Relaxed structures: F-43m InP(111)B on P-3m1 Ag2BaS2(0001)

4 cells of InP(111)B on 4 of Ag2BaS2(0001), with [01-1] along [11-20]; the film is strained by +4.6% and +4.6% in the plane and −2.5% along its normal. The learned potential PET-MAD placed the film on the substrate, for up to three pairs of terminations. DFT then relaxed up to 6 Å on each side of the interface, with the rest of the substrate held and the rest of the film rigid, and the same atoms of each slab alone.

The interface (32 Ag, 16 Ba, 28 In, 28 P and 32 S atoms), relaxed in r2SCAN+rVV10:
136
Lattice="8.7052 0 0 -4.3526 7.5389 0 0 0 64" pbc="T T F"
Ag 2.178 1.256 7.247
Ag 6.531 1.256 7.247
Ag 0.002 5.025 7.247
Ag 4.354 5.025 7.247
S 0.001 2.513 7.72
S 4.354 2.513 7.72
S -2.175 6.282 7.72
S 2.178 6.282 7.72
Ba 0.002 0 9.649
Ba 4.355 0 9.649
Ba -2.174 3.77 9.649
Ba 2.179 3.77 9.649
S 2.179 1.255 11.492
S 6.532 1.255 11.492
S 0.003 5.025 11.492
S 4.355 5.025 11.492
Ag 0 2.513 12.376
Ag 4.353 2.513 12.376
Ag -2.176 6.282 12.376
Ag 2.176 6.282 12.376
Ag 2.176 1.256 14.156
Ag 6.529 1.256 14.156
Ag 0 5.026 14.156
Ag 4.353 5.026 14.156
S 0 2.513 15.024
S 4.353 2.513 15.024
S -2.176 6.282 15.024
S 2.176 6.282 15.024
Ba 0 0 16.867
Ba 4.353 0 16.867
Ba -2.176 3.77 16.867
Ba 2.176 3.77 16.867
S 2.176 1.256 18.711
S 6.529 1.256 18.711
S 0 5.026 18.711
S 4.353 5.026 18.711
Ag 0 2.513 19.579
Ag 4.353 2.513 19.579
Ag -2.176 6.282 19.579
Ag 2.176 6.282 19.579
Ag 2.176 1.256 21.359
Ag 6.529 1.256 21.359
Ag 0 5.026 21.359
Ag 4.353 5.026 21.359
S 0 2.513 22.227
S 4.353 2.513 22.227
S -2.176 6.282 22.227
S 2.176 6.282 22.227
Ba 0 0 24.07
Ba 4.353 0 24.07
Ba -2.176 3.77 24.07
Ba 2.176 3.77 24.07
S 2.176 1.256 25.913
S 6.529 1.256 25.913
S 0 5.026 25.913
S 4.353 5.026 25.913
Ag 0 2.513 26.782
Ag 4.353 2.513 26.782
Ag -2.176 6.282 26.782
Ag 2.176 6.282 26.782
Ag 2.176 1.256 28.562
Ag 6.529 1.256 28.562
Ag 0 5.026 28.562
Ag 4.353 5.026 28.562
S 4.342 2.513 29.401
S -2.21 6.3 29.444
S 2.236 6.316 29.444
S 0.014 2.467 29.45
Ba 2.161 3.815 31.245
Ba 6.533 3.759 31.201
Ba 0.014 7.514 31.208
Ba 0.023 -0.001 31.479
S -0.049 5.026 33.016
S 2.393 1.382 33.089
S 6.39 1.324 33.2
S 4.385 4.85 33.186
Ag 1.748 6.394 34.241
In 4.371 2.534 34.259
Ag -0.435 2.954 34.403
Ag -2.096 5.662 34.401
Ag 1.271 0.737 35.228
P 2.075 6.216 36.644
P -0.064 2.417 36.762
P 4.26 2.455 36.757
P -2.281 6.28 36.764
In 6.462 3.735 37.458
In 2.043 3.775 37.482
In -0.047 7.415 37.496
In 4.146 7.413 37.582
P 2.113 3.738 40.05
P 6.457 3.74 40.032
P -0.071 7.518 40.059
P 4.277 7.508 40.109
In 2.105 1.228 40.815
In 6.458 1.228 40.815
In -0.071 4.998 40.815
In 4.281 4.998 40.815
P 2.104 1.228 43.368
P 6.457 1.228 43.368
P -0.072 4.998 43.368
P 4.28 4.998 43.368
In -0.071 2.485 44.127
In 4.281 2.485 44.127
In -2.248 6.254 44.127
In 2.105 6.254 44.127
P -0.072 2.485 46.68
P 4.28 2.485 46.68
P -2.249 6.254 46.68
P 2.104 6.254 46.68
In 2.105 3.741 47.439
In 6.457 3.741 47.439
In -0.071 7.511 47.439
In 4.281 7.511 47.439
P 2.104 3.741 49.992
P 6.457 3.741 49.992
P -0.072 7.511 49.992
P 4.28 7.511 49.992
In 2.105 1.228 50.752
In 6.458 1.228 50.752
In -0.071 4.998 50.752
In 4.281 4.998 50.752
P 2.108 1.233 53.307
P 6.46 1.231 53.304
P -0.066 4.998 53.307
P 4.282 5 53.307
In -2.244 6.258 54.019
In -0.055 2.495 54.087
In 4.271 2.495 54.086
In 2.107 6.242 54.088
P -2.243 6.256 56.626
P 0.106 2.587 56.679
P 4.12 2.586 56.677
P 2.108 6.069 56.681
In 4.442 0.069 56.761
In 8.481 0.069 56.76
In 6.464 3.556 56.76

The strained slab of F-43m InP(111)B alone (28 In and 28 P atoms), relaxed in r2SCAN+rVV10:
56
Lattice="8.7052 0 0 -4.3526 7.5389 0 0 0 34.56" pbc="T T F"
In 6.492 1.22 6.684
P -2.228 6.255 7.642
P -0.192 2.403 7.897
P 4.461 2.393 7.891
P 2.127 6.418 7.898
In 2.135 3.737 8.311
In -2.222 3.935 8.737
In -4.234 7.414 8.742
In -0.215 7.41 8.737
P 2.129 3.742 11.002
P 6.478 3.748 11.27
P -0.054 7.511 11.27
P 4.306 7.511 11.276
In 2.125 1.231 11.95
In 6.478 1.231 11.95
In -0.051 5.001 11.95
In 4.301 5.001 11.95
P 2.124 1.231 14.503
P 6.477 1.231 14.503
P -0.052 5.001 14.503
P 4.301 5.001 14.503
In -0.051 2.488 15.262
In 4.301 2.488 15.262
In -2.227 6.257 15.262
In 2.125 6.257 15.262
P -0.052 2.488 17.815
P 4.301 2.488 17.815
P -2.228 6.257 17.815
P 2.124 6.257 17.815
In 2.125 3.744 18.575
In 6.478 3.744 18.575
In -0.051 7.514 18.575
In 4.301 7.514 18.575
P 2.124 3.744 21.127
P 6.477 3.744 21.127
P -0.052 7.514 21.127
P 4.301 7.514 21.127
In 2.125 1.231 21.887
In 6.478 1.231 21.887
In -0.051 5.001 21.887
In 4.301 5.001 21.887
P 2.128 1.236 24.442
P 6.481 1.234 24.439
P -0.046 5 24.442
P 4.302 5.003 24.442
In -0.035 2.498 25.222
In 4.291 2.498 25.221
In 2.127 6.245 25.223
In -2.224 6.261 25.154
P 0.126 2.59 27.814
P 4.14 2.589 27.812
P 2.128 6.072 27.816
P -2.223 6.259 27.761
In 4.462 0.072 27.896
In 8.501 0.072 27.895
In 6.484 3.559 27.895

The interface (32 Ag, 16 Ba, 28 In, 28 P and 32 S atoms), relaxed in r2SCAN+rVV10:
136
Lattice="8.7052 0 0 -4.3526 7.5389 0 0 0 64.8" pbc="T T F"
Ag 2.178 1.256 6.597
Ag 6.531 1.256 6.597
Ag 0.002 5.025 6.597
Ag 4.354 5.025 6.597
S 0.001 2.513 7.07
S 4.354 2.513 7.07
S -2.175 6.282 7.07
S 2.178 6.282 7.07
Ba 0.002 0 8.999
Ba 4.355 0 8.999
Ba -2.174 3.77 8.999
Ba 2.179 3.77 8.999
S 2.179 1.255 10.842
S 6.532 1.255 10.842
S 0.003 5.025 10.842
S 4.355 5.025 10.842
Ag 0 2.513 11.726
Ag 4.353 2.513 11.726
Ag -2.176 6.282 11.726
Ag 2.176 6.282 11.726
Ag 2.176 1.256 13.506
Ag 6.529 1.256 13.506
Ag 0 5.026 13.506
Ag 4.353 5.026 13.506
S 0 2.513 14.374
S 4.353 2.513 14.374
S -2.176 6.282 14.374
S 2.176 6.282 14.374
Ba 0 0 16.218
Ba 4.353 0 16.218
Ba -2.176 3.77 16.218
Ba 2.176 3.77 16.218
S 2.176 1.256 18.061
S 6.529 1.256 18.061
S 0 5.026 18.061
S 4.353 5.026 18.061
Ag 0 2.513 18.929
Ag 4.353 2.513 18.929
Ag -2.176 6.282 18.929
Ag 2.176 6.282 18.929
Ag 2.176 1.256 20.709
Ag 6.529 1.256 20.709
Ag 0 5.026 20.709
Ag 4.353 5.026 20.709
S 0 2.513 21.577
S 4.353 2.513 21.577
S -2.176 6.282 21.577
S 2.176 6.282 21.577
Ba 0 0 23.42
Ba 4.353 0 23.42
Ba -2.176 3.77 23.42
Ba 2.176 3.77 23.42
S 2.176 1.256 25.264
S 6.529 1.256 25.264
S 0 5.026 25.264
S 4.353 5.026 25.264
Ag 0 2.513 26.132
Ag 4.353 2.513 26.132
Ag -2.176 6.282 26.132
Ag 2.176 6.282 26.132
Ag 2.176 1.256 27.912
Ag 6.529 1.256 27.912
Ag 0 5.026 27.912
Ag 4.353 5.026 27.912
S -0.003 2.514 28.774
S 4.363 2.514 28.773
S -2.173 6.271 28.773
S 2.18 6.279 28.774
Ba 0.019 0.003 30.63
Ba 4.345 0.003 30.63
Ba 2.182 3.75 30.63
Ba -2.172 3.766 30.674
S 2.185 1.249 32.506
S 6.535 1.238 32.524
S 0.019 5.027 32.525
S 4.345 5.028 32.538
Ag 2.183 6.277 33.018
Ag 0.02 2.501 33.276
Ag 4.35 2.5 33.274
Ag -2.167 6.288 33.274
P 0.11 2.437 35.764
P 4.339 2.442 35.765
P -2.132 6.312 35.766
In 2.227 1.215 36.724
In 6.577 1.725 36.707
In -0.394 4.73 36.709
In 4.854 4.725 36.719
P 6.587 1.178 39.216
P 0.085 4.995 39.217
P 4.383 4.996 39.225
P 2.235 1.21 39.281
In -2.117 3.722 39.993
In 2.234 3.706 39.992
In -4.28 7.502 39.992
In 0.046 7.499 39.992
P -2.112 3.719 42.553
P 2.241 3.719 42.553
P -4.288 7.489 42.553
P 0.064 7.489 42.553
In 0.065 2.462 43.313
In 4.417 2.462 43.313
In -2.112 6.231 43.313
In 2.241 6.231 43.313
P 0.065 2.462 45.865
P 4.417 2.462 45.865
P -2.112 6.232 45.865
P 2.241 6.232 45.865
In 2.241 1.205 46.625
In 6.594 1.205 46.625
In 0.065 4.975 46.625
In 4.417 4.975 46.625
P 2.241 1.206 49.178
P 6.593 1.206 49.178
P 0.065 4.976 49.178
P 4.417 4.976 49.178
In -2.112 3.718 49.937
In 2.241 3.718 49.937
In -4.288 7.488 49.937
In 0.065 7.488 49.937
P -2.112 3.719 52.49
P 2.241 3.719 52.49
P -4.288 7.489 52.49
P 0.064 7.489 52.49
In 0.072 2.457 53.131
In -2.113 6.244 53.144
In 4.411 2.462 53.155
In 2.244 6.233 53.506
P 0.115 2.446 55.684
P 4.384 2.459 55.696
P -2.106 6.271 55.691
In 2.255 1.205 55.87
P 2.242 6.244 56.215
In 6.601 1.503 56.71
In 4.65 4.844 56.733
In -0.155 4.855 56.697
P -2.09 3.725 58.19

The strained slab of F-43m InP(111)B alone (28 In and 28 P atoms), relaxed in r2SCAN+rVV10:
56
Lattice="8.7052 0 0 -4.3526 7.5389 0 0 0 35.84" pbc="T T F"
P 0.114 2.43 6.689
P 4.375 2.433 6.689
P -2.112 6.279 6.692
In 2.244 1.202 7.684
In 6.596 1.765 7.699
In -0.423 4.687 7.699
In 4.911 4.685 7.701
P 2.248 1.198 10.246
P 6.601 1.16 10.195
P 0.104 4.986 10.194
P 4.391 4.987 10.197
In -2.105 3.711 10.966
In 2.248 3.687 10.959
In -4.261 7.492 10.959
In 0.052 7.492 10.959
P -2.096 3.704 13.523
P 2.256 3.704 13.523
P -4.273 7.474 13.523
P 0.08 7.474 13.523
In 0.08 2.447 14.282
In 4.433 2.447 14.282
In -2.096 6.216 14.282
In 2.256 6.216 14.282
P 0.08 2.448 16.835
P 4.433 2.448 16.835
P -2.096 6.217 16.835
P 2.256 6.217 16.835
In 2.256 1.19 17.594
In 6.609 1.19 17.594
In 0.08 4.96 17.594
In 4.433 4.96 17.594
P 2.256 1.191 20.147
P 6.609 1.191 20.147
P 0.08 4.961 20.147
P 4.433 4.961 20.147
In -2.096 3.703 20.906
In 2.257 3.703 20.906
In -4.272 7.473 20.906
In 0.08 7.473 20.906
P -2.096 3.704 23.459
P 2.256 3.704 23.459
P -4.273 7.474 23.459
P 0.08 7.474 23.459
In 0.088 2.442 24.101
In 4.426 2.448 24.124
In -2.098 6.229 24.113
In 2.259 6.218 24.475
P 0.13 2.432 26.653
P 4.4 2.444 26.665
P -2.091 6.257 26.66
In 2.271 1.19 26.84
P 2.257 6.229 27.185
In 6.616 1.488 27.679
In -0.14 4.84 27.666
In 4.666 4.829 27.702
P -2.075 3.71 29.159
